Relaxed structures from a DFT study of the aqueous cleavage of the Si-Si bond of SiF2-Si on an edge of a ten-atom cage cut from silicon and capped with H, as on a (100) face (a cluster model of silicon) by water; 3 further explicit waters

They can include metastable forms and fragments. Learned potentials proposed many of the starting structures.

The reactants' complex (2 F, 22 H, 4 O and 10 Si atoms, singlet), relaxed in B3LYP-D4 in a continuum of water:
38
pbc="F F F"
F 3.068 -0.898 0.277
Si 1.481 -0.8 -0.13
F 1.347 -2.088 -1.107
Si 1.273 1.271 -1.217
Si 2.48 2.694 0.217
Si 1.536 2.635 2.371
Si -0.69 3.371 2.232
Si -1.91 1.94 0.824
Si -0.93 2.064 -1.307
Si -1.873 -0.196 1.797
Si 0.33 -0.988 1.906
Si 1.551 0.471 3.292
O -0.1 -4.253 -3.136
O -1.261 -3.88 -0.65
O -0.44 -1.608 -3.818
O -1.371 -1.228 -1.276
H 1.909 1.204 -2.563
H 3.909 2.279 0.267
H 2.421 4.093 -0.292
H 2.311 3.546 3.263
H -0.727 4.761 1.698
H -1.299 3.383 3.592
H -3.321 2.417 0.743
H -1.737 1.392 -2.355
H -0.849 3.51 -1.664
H -2.779 -1.15 1.109
H -2.355 -0.051 3.2
H 0.405 -2.39 2.405
H 0.93 0.523 4.644
H 2.949 -0.017 3.443
H -0.625 -4.887 -3.646
H -0.52 -4.228 -2.24
H -0.618 -4.005 0.063
H -1.315 -2.899 -0.779
H -0.264 -2.571 -3.672
H 0.433 -1.204 -3.938
H -1.055 -1.277 -2.213
H -2.292 -0.936 -1.34

The products' complex (2 F, 22 H, 4 O and 10 Si atoms, singlet), relaxed in B3LYP-D4 in a continuum of water:
38
pbc="F F F"
F -2.177 -0.094 3.778
Si -1.337 -0.169 2.396
F -2.502 -0.519 1.326
Si -0.443 1.936 1.93
Si 1.773 1.967 1.137
Si 2.057 1.689 -1.18
Si 0.557 3.107 -2.3
Si -1.643 2.49 -1.762
Si -1.969 3.012 0.503
Si -2.045 0.252 -2.36
Si -0.402 -1.269 -1.648
Si 1.755 -0.459 -2.075
O -1.087 -3.978 1.491
O 1.924 -1.725 1.415
O -0.363 -1.446 2.55
O 1.405 -4.159 0.332
H -0.45 2.625 3.252
H 2.246 3.349 1.436
H 2.61 1.028 1.927
H 3.453 2.128 -1.48
H 0.779 3.001 -3.769
H 0.783 4.524 -1.901
H -2.595 3.336 -2.543
H -3.352 2.68 0.943
H -1.782 4.483 0.652
H -2.084 0.216 -3.85
H -3.385 -0.173 -1.867
H -0.611 -2.571 -2.34
H 1.931 -0.323 -3.549
H 2.789 -1.407 -1.583
H -0.934 -3.126 1.951
H -1.238 -4.623 2.198
H 2.664 -1.796 2.036
H 1.844 -2.615 0.982
H 0.562 -1.506 2.122
H -0.535 -1.504 -0.194
H 1.321 -4.17 -0.634
H 0.479 -4.19 0.677

An intermediate (2 F, 22 H, 4 O and 10 Si atoms, singlet), relaxed in B3LYP-D4 in a continuum of water:
38
pbc="F F F"
F 1.591 1.785 1.88
Si 0.478 1.388 0.728
F 0.075 3.029 0.501
Si -1.702 0.701 1.284
Si -3.133 1.996 -0.052
Si -2.582 1.703 -2.319
Si -2.863 -0.566 -2.856
Si -1.423 -1.881 -1.546
Si -2.005 -1.553 0.706
Si 0.782 -1.251 -2.059
Si 1.107 1.005 -1.506
Si -0.359 2.297 -2.806
O 3.765 -0.797 0.876
O 3.686 -1.163 3.671
O 1.094 -0.544 1.141
O 0.954 -1.145 3.707
H -2.003 0.923 2.729
H -4.549 1.568 0.134
H -3.048 3.435 0.319
H -3.505 2.523 -3.159
H -2.571 -0.782 -4.302
H -4.278 -0.971 -2.616
H -1.62 -3.318 -1.902
H -3.443 -1.92 0.856
H -1.225 -2.455 1.596
H 0.973 -1.441 -3.526
H 1.762 -2.13 -1.368
H 2.52 1.415 -1.758
H -0.126 2.048 -4.258
H -0.145 3.75 -2.562
H 4.185 -0.001 0.512
H 4.087 -1.529 0.325
H 3.819 -1.003 2.711
H 4.104 -0.409 4.113
H 0.962 -0.808 2.102
H 2.066 -0.672 0.984
H 1.937 -1.188 3.823
H 0.631 -2.039 3.898

An intermediate (2 F, 22 H, 4 O and 10 Si atoms, singlet), relaxed in B3LYP-D4 in a continuum of water:
38
pbc="F F F"
F -1.305 1.534 -0.074
Si 0.354 1.317 0.565
F 1.992 1.259 1.197
Si -0.542 0.475 2.578
Si 0.976 -1.073 3.474
Si 1.436 -2.744 1.887
Si -0.575 -3.847 1.382
Si -2.111 -2.326 0.463
Si -2.528 -0.668 2.077
Si -1.187 -1.485 -1.528
Si 0.805 -0.347 -1.046
Si 2.314 -1.884 -0.117
O -2.072 2.469 -2.446
O 1.915 2.908 -3.694
O 0.065 3.839 -2.152
O 0.583 2.981 0.213
H -0.819 1.544 3.587
H 2.241 -0.406 3.892
H 0.416 -1.742 4.685
H 2.397 -3.73 2.467
H -0.316 -4.955 0.417
H -1.143 -4.459 2.617
H -3.381 -3.05 0.155
H -3.077 -1.354 3.284
H -3.583 0.266 1.594
H -0.946 -2.644 -2.437
H -2.165 -0.594 -2.213
H 1.382 0.21 -2.309
H 2.554 -3.033 -1.038
H 3.636 -1.247 0.138
H -2.019 1.78 -3.127
H -1.916 2.002 -1.592
H 2.765 3.366 -3.595
H 2.096 1.984 -3.452
H -0.797 3.33 -2.391
H 0.809 3.485 -2.756
H 1.457 3.298 0.489
H 0.287 3.54 -1.194

An intermediate (2 F, 22 H, 4 O and 10 Si atoms, singlet), relaxed in B3LYP-D4 in a continuum of water:
38
pbc="F F F"
F 0.469 -1.022 3.907
Si -0.762 -0.792 2.88
F -2.039 -1.225 3.776
Si -0.912 1.435 2.23
Si 1.175 2.112 1.369
Si 1.274 2.287 -0.967
Si -0.595 3.537 -1.637
Si -2.518 2.224 -1.357
Si -2.851 1.773 0.926
Si -2.261 0.183 -2.487
Si -0.635 -1.052 -1.328
Si 1.266 0.168 -1.979
O 3.317 -1.594 1.026
O 1.016 -4.324 -1.085
O -0.583 -1.901 1.705
O 1.517 -3.403 1.26
H -1.113 2.148 3.526
H 1.458 3.445 1.973
H 2.208 1.17 1.888
H 2.519 3.052 -1.283
H -0.465 3.916 -3.073
H -0.687 4.802 -0.852
H -3.714 2.993 -1.818
H -3.722 0.576 1.093
H -3.561 2.92 1.563
H -2.007 0.494 -3.93
H -3.599 -0.485 -2.457
H -0.475 -2.236 -2.276
H 1.48 0.399 -3.443
H 2.534 -0.494 -1.523
H 3.193 -1.162 0.162
H 3.163 -0.889 1.677
H 2.257 -2.692 1.171
H 1.814 -4.453 -1.623
H 0.497 -3.645 -1.56
H -0.689 -1.586 0.708
H 0.687 -2.892 1.516
H 1.343 -3.785 0.32
